Relaxed structures from a DFT study of Rh(CH2CHCHCH) adsorbed on Rh(111)

They can include metastable forms and reference structures, such as a clean host or a free molecule. Learned potentials proposed many of the starting structures, and made any amorphous part.

A slab (C4H5Rh65), relaxed in rev-vdW-DF2 with the first 32 atoms held:
74
Lattice="10.7803 0 0 -5.3901 9.336 0 0 0 22.5" pbc="T T F"
Rh 0 1.556 6
Rh 2.695 1.556 6
Rh 5.39 1.556 6
Rh 8.085 1.556 6
Rh -1.347 3.89 6
Rh 1.347 3.89 6
Rh 4.043 3.89 6
Rh 6.738 3.89 6
Rh -2.695 6.224 6
Rh 0 6.224 6
Rh 2.695 6.224 6
Rh 5.39 6.224 6
Rh -4.043 8.558 6
Rh -1.348 8.558 6
Rh 1.348 8.558 6
Rh 4.043 8.558 6
Rh 1.347 0.778 8.2
Rh 4.043 0.778 8.2
Rh 6.738 0.778 8.2
Rh 9.433 0.778 8.2
Rh 0 3.112 8.2
Rh 2.695 3.112 8.2
Rh 5.39 3.112 8.2
Rh 8.085 3.112 8.2
Rh -1.347 5.446 8.2
Rh 1.347 5.446 8.2
Rh 4.043 5.446 8.2
Rh 6.738 5.446 8.2
Rh -2.695 7.78 8.2
Rh 0 7.78 8.2
Rh 2.695 7.78 8.2
Rh 5.39 7.78 8.2
Rh 2.689 0.001 10.36
Rh 5.386 0 10.367
Rh 8.077 0.005 10.367
Rh 10.767 0.009 10.361
Rh 4.037 2.34 10.365
Rh 6.738 2.339 10.364
Rh -1.352 2.362 10.395
Rh 1.336 2.353 10.377
Rh -2.689 4.666 10.381
Rh -0.008 4.671 10.381
Rh 2.68 4.667 10.362
Rh 5.388 4.668 10.368
Rh -4.037 6.994 10.368
Rh -1.334 6.987 10.386
Rh 1.339 7.001 10.363
Rh 4.024 6.998 10.373
Rh -0.007 1.53 12.517
Rh 2.691 1.552 12.523
Rh 5.38 1.56 12.531
Rh 8.064 1.552 12.528
Rh 4.042 3.89 12.543
Rh 6.713 3.882 12.53
Rh -2.754 6.248 12.528
Rh 2.706 6.235 12.529
Rh 5.369 6.229 12.533
Rh -4.062 8.566 12.525
Rh -1.376 8.594 12.529
Rh 1.335 8.572 12.541
Rh 4.031 8.556 12.533
Rh 1.364 3.871 12.555
Rh -0.051 6.272 12.628
Rh -1.354 3.876 12.747
Rh 1.412 5.493 14.637
C -0.531 6.007 14.592
C -1.442 4.864 14.728
C -0.814 3.586 14.825
H 1.215 2.732 15.008
C 0.643 3.66 15.148
H -2.47 5.023 15.076
H -0.801 6.939 15.118
H -1.379 2.715 15.18
H 0.793 4.023 16.205

A slab (C4H5Rh65), relaxed in rev-vdW-DF2 with the first 32 atoms held:
74
Lattice="10.7803 0 0 -5.3901 9.336 0 0 0 22.5" pbc="T T F"
Rh 0 1.556 6
Rh 2.695 1.556 6
Rh 5.39 1.556 6
Rh 8.085 1.556 6
Rh -1.347 3.89 6
Rh 1.347 3.89 6
Rh 4.043 3.89 6
Rh 6.738 3.89 6
Rh -2.695 6.224 6
Rh 0 6.224 6
Rh 2.695 6.224 6
Rh 5.39 6.224 6
Rh -4.043 8.558 6
Rh -1.348 8.558 6
Rh 1.348 8.558 6
Rh 4.043 8.558 6
Rh 1.347 0.778 8.2
Rh 4.043 0.778 8.2
Rh 6.738 0.778 8.2
Rh 9.433 0.778 8.2
Rh 0 3.112 8.2
Rh 2.695 3.112 8.2
Rh 5.39 3.112 8.2
Rh 8.085 3.112 8.2
Rh -1.347 5.446 8.2
Rh 1.347 5.446 8.2
Rh 4.043 5.446 8.2
Rh 6.738 5.446 8.2
Rh -2.695 7.78 8.2
Rh 0 7.78 8.2
Rh 2.695 7.78 8.2
Rh 5.39 7.78 8.2
Rh 2.696 0.003 10.352
Rh 10.774 -0.001 10.365
Rh 1.367 2.339 10.374
Rh 4.045 2.336 10.375
Rh 6.709 2.32 10.396
Rh 9.424 2.334 10.366
Rh 0.007 4.679 10.36
Rh 2.698 4.686 10.383
Rh 5.382 4.673 10.37
Rh 8.077 4.67 10.362
Rh -1.345 7.009 10.363
Rh 1.351 7.013 10.382
Rh 4.024 7.002 10.379
Rh 6.727 7.011 10.37
Rh -0.003 9.334 10.383
Rh 2.688 9.334 10.365
Rh 0.008 1.576 12.531
Rh 2.672 1.607 12.548
Rh 8.12 1.588 12.518
Rh -1.349 3.898 12.525
Rh 1.344 3.902 12.527
Rh 4.051 3.923 12.546
Rh 6.738 3.913 12.533
Rh -2.702 6.228 12.527
Rh -0.03 6.206 12.511
Rh 5.397 6.236 12.536
Rh -1.381 8.523 12.53
Rh 4.076 8.577 12.513
Rh -4.051 8.579 12.552
Rh 1.36 8.57 12.622
Rh 5.409 1.582 12.722
Rh 2.69 6.248 12.678
Rh 3.836 0.571 14.571
C 5.773 0.936 14.671
C 2.345 6.852 14.713
C 1.235 7.806 14.652
C 1.413 9.233 14.699
H 0.224 7.414 14.827
H 7.802 0.242 15.011
H 3.299 7.274 15.06
H 2.106 5.896 15.197
H 6.02 1.837 15.267

A slab (C4H5Rh65), relaxed in rev-vdW-DF2 with the first 32 atoms held:
74
Lattice="10.7803 0 0 -5.3901 9.336 0 0 0 22.5" pbc="T T F"
Rh 0 1.556 6
Rh 2.695 1.556 6
Rh 5.39 1.556 6
Rh 8.085 1.556 6
Rh -1.347 3.89 6
Rh 1.347 3.89 6
Rh 4.043 3.89 6
Rh 6.738 3.89 6
Rh -2.695 6.224 6
Rh 0 6.224 6
Rh 2.695 6.224 6
Rh 5.39 6.224 6
Rh -4.043 8.558 6
Rh -1.348 8.558 6
Rh 1.348 8.558 6
Rh 4.043 8.558 6
Rh 1.347 0.778 8.2
Rh 4.043 0.778 8.2
Rh 6.738 0.778 8.2
Rh 9.433 0.778 8.2
Rh 0 3.112 8.2
Rh 2.695 3.112 8.2
Rh 5.39 3.112 8.2
Rh 8.085 3.112 8.2
Rh -1.347 5.446 8.2
Rh 1.347 5.446 8.2
Rh 4.043 5.446 8.2
Rh 6.738 5.446 8.2
Rh -2.695 7.78 8.2
Rh 0 7.78 8.2
Rh 2.695 7.78 8.2
Rh 5.39 7.78 8.2
Rh 10.769 0.007 10.377
Rh 1.343 2.345 10.356
Rh 4.03 2.339 10.365
Rh 6.731 2.334 10.363
Rh 9.424 2.347 10.36
Rh -2.688 4.668 10.37
Rh 0.003 4.678 10.367
Rh 2.683 4.688 10.395
Rh 5.379 4.672 10.359
Rh -1.33 6.994 10.39
Rh 1.343 6.99 10.404
Rh 4.025 7 10.377
Rh 6.736 7.001 10.366
Rh -2.698 9.334 10.366
Rh -0.002 9.327 10.36
Rh 2.684 9.332 10.365
Rh 2.688 1.542 12.542
Rh -0.026 1.556 12.542
Rh 5.375 1.562 12.528
Rh 8.061 1.558 12.539
Rh 1.368 3.843 12.524
Rh -1.378 3.873 12.55
Rh 4.053 3.88 12.525
Rh 6.722 3.89 12.524
Rh -2.733 6.235 12.522
Rh 5.396 6.222 12.52
Rh -4.053 8.563 12.533
Rh -1.368 8.569 12.533
Rh 1.311 8.592 12.521
Rh 4.043 8.576 12.521
Rh -0.043 6.213 12.715
Rh 2.712 6.24 12.724
Rh 0.047 3.233 14.596
C -0.362 5.174 14.606
C 2.084 5.874 14.749
C 0.647 6.176 14.771
C 3.091 6.872 14.784
H 2.363 4.84 14.985
H -1.364 5.405 15.004
H 2.814 7.916 14.963
H 4.095 6.599 15.116
H 0.359 7.13 15.236

A slab (C4H5Rh65), relaxed in rev-vdW-DF2 with the first 32 atoms held:
74
Lattice="10.7803 0 0 -5.3901 9.336 0 0 0 22.5" pbc="T T F"
Rh 0 1.556 6
Rh 2.695 1.556 6
Rh 5.39 1.556 6
Rh 8.085 1.556 6
Rh -1.347 3.89 6
Rh 1.347 3.89 6
Rh 4.043 3.89 6
Rh 6.738 3.89 6
Rh -2.695 6.224 6
Rh 0 6.224 6
Rh 2.695 6.224 6
Rh 5.39 6.224 6
Rh -4.043 8.558 6
Rh -1.348 8.558 6
Rh 1.348 8.558 6
Rh 4.043 8.558 6
Rh 1.347 0.778 8.2
Rh 4.043 0.778 8.2
Rh 6.738 0.778 8.2
Rh 9.433 0.778 8.2
Rh 0 3.112 8.2
Rh 2.695 3.112 8.2
Rh 5.39 3.112 8.2
Rh 8.085 3.112 8.2
Rh -1.347 5.446 8.2
Rh 1.347 5.446 8.2
Rh 4.043 5.446 8.2
Rh 6.738 5.446 8.2
Rh -2.695 7.78 8.2
Rh 0 7.78 8.2
Rh 2.695 7.78 8.2
Rh 5.39 7.78 8.2
Rh 0.002 0 10.363
Rh 2.708 0.001 10.39
Rh 5.381 0.008 10.39
Rh 1.357 2.327 10.374
Rh 4.04 2.328 10.358
Rh 6.727 2.326 10.377
Rh 9.425 2.337 10.361
Rh -2.699 4.674 10.366
Rh -0.002 4.673 10.363
Rh 2.691 4.666 10.364
Rh 5.386 4.663 10.366
Rh -4.045 7.004 10.36
Rh -1.351 7.027 10.391
Rh 1.339 7.008 10.364
Rh 4.039 7.002 10.362
Rh 2.682 9.335 10.365
Rh -0.018 1.561 12.526
Rh 2.657 1.571 12.54
Rh 8.107 1.561 12.525
Rh -1.353 3.893 12.53
Rh 1.336 3.899 12.54
Rh 4.034 3.915 12.532
Rh 6.738 3.908 12.538
Rh -2.708 6.219 12.526
Rh -0.006 6.207 12.528
Rh 2.692 6.219 12.531
Rh 5.379 6.225 12.533
Rh -4.077 8.55 12.521
Rh 1.377 8.535 12.531
Rh 4.041 8.557 12.527
Rh 5.422 1.567 12.633
Rh -1.363 8.553 12.754
C 5.44 1.003 14.596
Rh 4.002 2.396 14.653
C -0.456 8.966 14.722
C -1.874 8.85 14.841
H 1.753 0.826 15.049
H 6.377 1.254 15.123
H 0.214 8.166 15.061
C 2.841 0.798 15.195
H -2.328 7.913 15.184
H 3.083 1.089 16.255

A slab (C4H5Rh65), relaxed in rev-vdW-DF2 with the first 32 atoms held:
74
Lattice="10.7803 0 0 -5.3901 9.336 0 0 0 22.5" pbc="T T F"
Rh 0 1.556 6
Rh 2.695 1.556 6
Rh 5.39 1.556 6
Rh 8.085 1.556 6
Rh -1.347 3.89 6
Rh 1.347 3.89 6
Rh 4.043 3.89 6
Rh 6.738 3.89 6
Rh -2.695 6.224 6
Rh 0 6.224 6
Rh 2.695 6.224 6
Rh 5.39 6.224 6
Rh -4.043 8.558 6
Rh -1.348 8.558 6
Rh 1.348 8.558 6
Rh 4.043 8.558 6
Rh 1.347 0.778 8.2
Rh 4.043 0.778 8.2
Rh 6.738 0.778 8.2
Rh 9.433 0.778 8.2
Rh 0 3.112 8.2
Rh 2.695 3.112 8.2
Rh 5.39 3.112 8.2
Rh 8.085 3.112 8.2
Rh -1.347 5.446 8.2
Rh 1.347 5.446 8.2
Rh 4.043 5.446 8.2
Rh 6.738 5.446 8.2
Rh -2.695 7.78 8.2
Rh 0 7.78 8.2
Rh 2.695 7.78 8.2
Rh 5.39 7.78 8.2
Rh 10.771 0.002 10.356
Rh 1.34 2.34 10.368
Rh 4.038 2.336 10.361
Rh 6.733 2.333 10.361
Rh 9.427 2.34 10.358
Rh -2.695 4.677 10.359
Rh -0.007 4.687 10.375
Rh 2.686 4.68 10.368
Rh 5.388 4.682 10.373
Rh -4.038 7.002 10.368
Rh -1.352 7.009 10.387
Rh 1.331 6.998 10.385
Rh 4.039 7.004 10.375
Rh -2.709 9.325 10.388
Rh -0.017 9.323 10.384
Rh 2.692 9.321 10.384
Rh -0.023 1.59 12.523
Rh 2.695 1.605 12.529
Rh 5.388 1.57 12.526
Rh 8.07 1.555 12.533
Rh -1.36 3.865 12.512
Rh 1.351 3.894 12.531
Rh 4.044 3.903 12.528
Rh 6.728 3.882 12.525
Rh 1.343 8.565 12.533
Rh -2.679 6.196 12.584
Rh 0 6.21 12.648
Rh 2.688 6.23 12.551
Rh 5.392 6.191 12.57
Rh -4.048 8.614 12.57
Rh -1.372 8.597 12.646
Rh 4.024 8.589 12.581
C -1.98 6.649 14.598
Rh 5.423 7.706 14.571
C -3.589 8.642 14.578
C -0.596 6.185 14.69
C -2.247 8.083 14.659
H -2.776 5.972 14.957
H 1.69 0.3 15.052
H -0.469 5.166 15.073
H 0.117 6.896 15.132
H -1.499 8.696 15.194
